Crystal record: KSnH (P21/m)

The starting structure is a guess, made by putting other elements into another crystal's structure, and relaxing or resizing it with learned potentials.

The geometry is from r2SCAN (VASP, 520 eV cutoff) under symmetry constraints. Single-point runs followed with the hybrid HSE06 (VASP).

Computing times, on virtual CPUs of a shared Intel Xeon server
Method | k-points | One run
r2SCAN (VASP) | 6×6×4 | 3.9 min on 1 CPU
MS2 (VASP) | 6×6×4 | 6.7 min on 1 CPU
HLE17 (VASP) | 6×6×4 | 32 min on 1 CPU
HSE06 (VASP) | 3×3×2 | 2.3 min on 1 CPU
HSE12 (VASP) | 3×3×2 | 2.1 min on 1 CPU
One run is the wall time to compute the 6-atom cell from scratch, at fixed geometry with those k-points, plus any analysis of its bands, orbitals and charges, which differs between methods.

A mobility here is the drift mobility that phonons alone allow, with no impurities, defects or alloy disorder; a Hall mobility can be 0.6 to 2 times that. It is from the Boltzmann equation at the r2SCAN geometry, with bands fitted to a separate HSE06 run and spin–orbit coupling added. The phonons and couplings are PBEsol's, as the program for them takes no meta-GGA. The phonons are adjusted to match the speeds of sound and zone-centre vibrations of r2SCAN (VASP), and PBEsol's permittivity is lowered by a rule tuned to measured ones. In tests with r2SCAN the mobility was 0.7 to 1.2 times the highest measured one for the purest crystals (Si, Ge, GaAs and InP). Across 33 crystals this ratio was typically 1.3, as it was with PBEsol, and between 0.8 and 5 in four cases out of five. A change of under about 10% can be numerical.

{"space_group": "P21/m (No. 11)", "abc_angstrom": [5.432, 4.618, 7.128], "angles": [90, 112.19, 90], "sites": [["H", "2e", 0.2157, 0.25, 0.1254], ["K", "2e", 0.1224, 0.75, 0.2842], ["Sn", "2e", 0.5566, 0.25, 0.1424]]}

Method | Band gap (eV) | Formation energy (eV/atom) | Volume per atom (Å³) | Electron mobility at 300 K (mean over directions), in cm²/(V s)
r2SCAN | 0.68 | −0.268 | 27.59 | 315
HSE06 | 0.89 | n/a | n/a | n/a

In r2SCAN the valence edge is mainly Sn p; the conduction edge is mainly Sn p and Sn s. Rev-vdW-DF2 in the program VASP disagrees on the band gap, giving 0.44 eV. PBEsol in the program Quantum ESPRESSO disagrees on the band gap, giving 0.44 eV.

At 0 K, r2SCAN finds no imaginary vibration at the zone centre.